Relaxed structures from a DFT study of a free-standing 2.41 nm thick (100) film of CoSi (P213); 44 atomic layers, both faces Co/Si-terminated and cut 0.87 Å above the next Co/Si layer

They can include metastable forms, forms that only their symmetry keeps from distorting, and reference structures, such as a clean host or a free molecule. Many lattices were held, and may come from another functional.

A film (22 Co and 22 Si atoms), relaxed in PBEsol:
44
Lattice="4.3833 0 0 0 4.3833 0 0 0 37.8" pbc="T T F"
Co 0.68 0.627 7.613
Si 1.481 2.806 7.579
Si 2.879 0.68 8.211
Co 3.71 2.839 8.4
Si 0.685 1.513 9.714
Co 1.564 3.742 9.698
Si 3.702 3.716 10.52
Co 2.826 1.565 10.575
Co 0.641 0.652 11.867
Si 1.507 2.886 11.912
Si 2.879 0.692 12.723
Co 3.746 2.836 12.772
Si 0.685 1.508 14.103
Co 1.554 3.748 14.056
Si 3.697 3.698 14.92
Co 2.83 1.555 14.969
Co 0.639 0.639 16.248
Si 1.505 2.879 16.297
Si 2.879 0.687 17.115
Co 3.745 2.831 17.164
Co 1.553 3.744 18.442
Si 0.687 1.505 18.49
Si 3.697 3.697 19.31
Co 2.831 1.553 19.358
Co 0.639 0.639 20.636
Si 1.505 2.878 20.685
Si 2.878 0.687 21.503
Co 3.744 2.831 21.552
Co 1.553 3.746 22.831
Si 0.686 1.507 22.88
Co 2.829 1.556 23.744
Si 3.698 3.7 23.697
Co 0.637 0.644 25.028
Si 1.504 2.884 25.077
Si 2.877 0.694 25.888
Co 3.742 2.843 25.933
Co 1.557 3.757 27.225
Si 0.681 1.524 27.28
Co 2.82 1.55 28.102
Si 3.698 3.705 28.086
Co 0.673 0.648 29.4
Si 1.504 2.872 29.589
Si 2.902 0.614 30.221
Co 3.703 2.819 30.187

A film (22 Co and 22 Si atoms), relaxed in r2SCAN:
44
Lattice="4.3833 0 0 0 4.3833 0 0 0 37.8" pbc="T T F"
Co 0.679 0.622 7.612
Si 1.483 2.802 7.582
Si 2.877 0.68 8.21
Co 3.71 2.836 8.405
Si 0.685 1.514 9.713
Co 1.561 3.742 9.696
Si 3.701 3.717 10.524
Co 2.825 1.566 10.576
Co 0.641 0.651 11.865
Si 1.508 2.885 11.912
Si 2.878 0.692 12.725
Co 3.747 2.837 12.774
Si 0.685 1.511 14.101
Co 1.555 3.75 14.056
Si 3.699 3.701 14.922
Co 2.83 1.557 14.97
Co 0.639 0.64 16.248
Si 1.507 2.878 16.295
Si 2.877 0.686 17.116
Co 3.745 2.831 17.164
Co 1.553 3.745 18.442
Si 0.685 1.507 18.489
Si 3.698 3.699 19.311
Co 2.83 1.554 19.358
Co 0.638 0.639 20.636
Si 1.506 2.878 20.684
Si 2.877 0.687 21.505
Co 3.744 2.831 21.552
Co 1.553 3.749 22.83
Si 0.684 1.509 22.878
Co 2.828 1.558 23.744
Si 3.699 3.703 23.699
Co 0.637 0.645 25.026
Si 1.505 2.884 25.075
Si 2.876 0.693 25.888
Co 3.742 2.843 25.935
Co 1.559 3.758 27.224
Si 0.682 1.526 27.276
Co 2.822 1.55 28.104
Si 3.698 3.705 28.087
Co 0.673 0.645 29.395
Si 1.506 2.871 29.59
Si 2.9 0.61 30.218
Co 3.704 2.814 30.188

A film (22 Co and 22 Si atoms, net moment 3 μB), relaxed in r2SCAN:
44
Lattice="4.3833 0 0 0 4.3833 0 0 0 37.8" pbc="T T F"
Co 0.659 0.597 7.58
Si 1.49 2.798 7.556
Si 2.854 0.669 8.163
Co 3.718 2.814 8.434
Si 0.685 1.511 9.713
Co 1.573 3.75 9.697
Si 3.704 3.719 10.53
Co 2.808 1.576 10.588
Co 0.647 0.65 11.861
Si 1.511 2.89 11.93
Si 2.885 0.695 12.738
Co 3.751 2.84 12.779
Si 0.685 1.516 14.111
Co 1.556 3.755 14.062
Si 3.7 3.704 14.93
Co 2.832 1.559 14.974
Co 0.641 0.644 16.252
Si 1.507 2.881 16.301
Si 2.878 0.689 17.12
Co 3.744 2.835 17.165
Co 1.552 3.748 18.444
Si 0.685 1.51 18.49
Si 3.698 3.702 19.31
Co 2.831 1.556 19.356
Co 0.639 0.643 20.635
Si 1.505 2.881 20.68
Si 2.876 0.69 21.499
Co 3.742 2.835 21.548
Co 1.551 3.751 22.826
Si 0.683 1.512 22.87
Co 2.827 1.563 23.738
Si 3.698 3.707 23.689
Co 0.632 0.649 25.021
Si 1.498 2.887 25.062
Si 2.873 0.698 25.87
Co 3.737 2.842 25.939
Co 1.575 3.768 27.212
Si 0.679 1.527 27.27
Co 2.81 1.558 28.103
Si 3.698 3.703 28.087
Co 0.665 0.623 29.366
Si 1.529 2.86 29.637
Si 2.893 0.606 30.244
Co 3.724 2.788 30.22
